Relaxed surfaces of RuSb3 (Im-3)

Miller indices refer to the conventional cell with roughly a = 9.3 Å. A slab's termination, or an adsorbate's site, needn't be the most stable one. Unless it was free, the lattice is the bulk crystal's, which may come from another functional.

A (100) slab (8 Ru and 24 Sb atoms), relaxed in RPBE:
32
Lattice="9.4492 0 0 0 9.4492 0 0 0 23.8692" pbc="T T F"
Sb 3.129 0 8
Sb 6.32 0 8
Sb -0.001 3.18 8.764
Sb 0.001 6.27 8.764
Sb 3.27 4.725 9.029
Sb 6.18 4.725 9.029
Ru 2.329 2.314 9.514
Ru 7.12 2.314 9.515
Ru 2.329 7.135 9.515
Ru 7.12 7.135 9.514
Sb 4.725 1.514 10.37
Sb 4.724 7.936 10.37
Sb 1.413 0 10.468
Sb 8.036 0 10.468
Sb 1.532 3.229 11.935
Sb 7.917 3.229 11.934
Sb 1.532 6.22 11.934
Sb 7.917 6.22 11.935
Sb 1.413 0 13.401
Sb 8.036 0 13.401
Sb 4.724 1.514 13.499
Sb 4.725 7.936 13.499
Ru 2.329 2.314 14.355
Ru 7.12 2.314 14.355
Ru 2.329 7.135 14.355
Ru 7.12 7.135 14.355
Sb 3.27 4.725 14.84
Sb 6.18 4.725 14.84
Sb 0.001 3.18 15.105
Sb -0.001 6.27 15.105
Sb 3.129 0 15.869
Sb 6.32 0 15.869

A (100) slab with H added as an adsorbate (1 H, 8 Ru and 24 Sb atoms), relaxed in RPBE with the first 18 atoms held:
33
Lattice="9.4492 0 0 0 9.4492 0 0 0 23.8692" pbc="T T F"
Sb 3.129 0 6.75
Sb 6.32 0 6.75
Sb -0.001 3.18 7.514
Sb 0.001 6.27 7.514
Sb 3.27 4.725 7.779
Sb 6.18 4.725 7.779
Ru 2.329 2.314 8.264
Ru 7.12 2.314 8.265
Ru 2.329 7.135 8.265
Ru 7.12 7.135 8.264
Sb 4.725 1.514 9.12
Sb 4.724 7.936 9.12
Sb 1.413 0 9.218
Sb 8.036 0 9.218
Sb 1.532 3.229 10.685
Sb 7.917 3.229 10.684
Sb 1.532 6.22 10.684
Sb 7.917 6.22 10.685
Sb 8.041 0.009 12.161
Sb 4.737 7.95 12.239
Sb 1.424 9.444 12.164
Sb 4.722 1.504 12.269
Ru 2.316 2.323 13.099
Ru 7.118 2.326 13.093
Ru 7.124 7.143 13.104
Ru 2.375 7.153 13.22
Sb 3.307 4.677 13.511
Sb 6.198 4.734 13.617
Sb 9.438 3.201 13.869
Sb 9.435 6.282 13.87
Sb 6.286 0 14.628
Sb 3.067 0.064 14.692
H 3.048 6.866 14.682

A (100) slab with H added as an adsorbate (1 H, 8 Ru and 24 Sb atoms), relaxed in RPBE with the first 18 atoms held:
33
Lattice="9.4492 0 0 0 9.4492 0 0 0 23.8692" pbc="T T F"
Sb 3.129 0 6.75
Sb 6.32 0 6.75
Sb -0.001 3.18 7.514
Sb 0.001 6.27 7.514
Sb 3.27 4.725 7.779
Sb 6.18 4.725 7.779
Ru 2.329 2.314 8.264
Ru 7.12 2.314 8.265
Ru 2.329 7.135 8.265
Ru 7.12 7.135 8.264
Sb 4.725 1.514 9.12
Sb 4.724 7.936 9.12
Sb 1.413 0 9.218
Sb 8.036 0 9.218
Sb 1.532 3.229 10.685
Sb 7.917 3.229 10.684
Sb 1.532 6.22 10.684
Sb 7.917 6.22 10.685
Sb 1.414 9.436 12.146
Sb 8.036 9.436 12.146
Sb 4.725 1.498 12.25
Sb 4.725 7.915 12.217
Ru 2.324 2.303 13.096
Ru 7.126 2.303 13.096
Ru 2.353 7.128 13.07
Ru 7.096 7.128 13.07
Sb 3.266 4.721 13.567
Sb 6.184 4.722 13.568
Sb 0 3.195 13.839
Sb 0 6.269 14.059
Sb 3.128 9.426 14.597
Sb 6.32 9.426 14.597
H 0 6.306 15.798

A (100) slab with CO added as an adsorbate (1 C, 1 O, 8 Ru and 24 Sb atoms), relaxed in RPBE with the first 18 atoms held:
34
Lattice="9.4492 0 0 0 9.4492 0 0 0 23.8692" pbc="T T F"
Sb 3.129 0 6.75
Sb 6.32 0 6.75
Sb -0.001 3.18 7.514
Sb 0.001 6.27 7.514
Sb 3.27 4.725 7.779
Sb 6.18 4.725 7.779
Ru 2.329 2.314 8.264
Ru 7.12 2.314 8.265
Ru 2.329 7.135 8.265
Ru 7.12 7.135 8.264
Sb 4.725 1.514 9.12
Sb 4.724 7.936 9.12
Sb 1.413 0 9.218
Sb 8.036 0 9.218
Sb 1.532 3.229 10.685
Sb 7.917 3.229 10.684
Sb 1.532 6.22 10.684
Sb 7.917 6.22 10.685
Sb 1.397 0.01 12.156
Sb 4.701 1.516 12.223
Sb 8.015 9.44 12.203
Sb 4.72 7.963 12.271
Ru 2.324 2.326 13.081
Ru 7.104 2.329 13.085
Ru 2.345 7.166 13.099
Sb 6.075 4.653 13.443
Ru 7.067 7.141 13.381
Sb 3.24 4.736 13.627
Sb 0.075 6.167 13.817
Sb 9.442 3.193 13.866
Sb 3.105 0.042 14.634
Sb 6.275 0.307 14.707
C 6.854 6.934 15.237
O 6.74 6.734 16.386

A (100) slab with CO added as an adsorbate (1 C, 1 O, 8 Ru and 24 Sb atoms), relaxed in RPBE with the first 18 atoms held:
34
Lattice="9.4492 0 0 0 9.4492 0 0 0 23.8692" pbc="T T F"
Sb 3.129 0 6.75
Sb 6.32 0 6.75
Sb -0.001 3.18 7.514
Sb 0.001 6.27 7.514
Sb 3.27 4.725 7.779
Sb 6.18 4.725 7.779
Ru 2.329 2.314 8.264
Ru 7.12 2.314 8.265
Ru 2.329 7.135 8.265
Ru 7.12 7.135 8.264
Sb 4.725 1.514 9.12
Sb 4.724 7.936 9.12
Sb 1.413 0 9.218
Sb 8.036 0 9.218
Sb 1.532 3.229 10.685
Sb 7.917 3.229 10.684
Sb 1.532 6.22 10.684
Sb 7.917 6.22 10.685
Sb 4.764 1.439 12.064
Sb 8.15 0.011 12.16
Sb 1.573 0.031 12.32
Sb 4.782 7.954 12.287
Ru 2.452 2.413 13.041
Ru 7.178 7.153 13.115
Ru 7.099 2.297 13.165
Ru 2.398 7.103 13.154
Sb 3.408 4.745 13.356
Sb 6.243 4.757 13.618
Sb 0.005 6.133 13.779
Sb 0.073 3.128 13.886
Sb 6.693 9.368 14.762
Sb 4.723 2.122 14.918
C 2.731 7.709 14.904
O 2.916 8.066 16
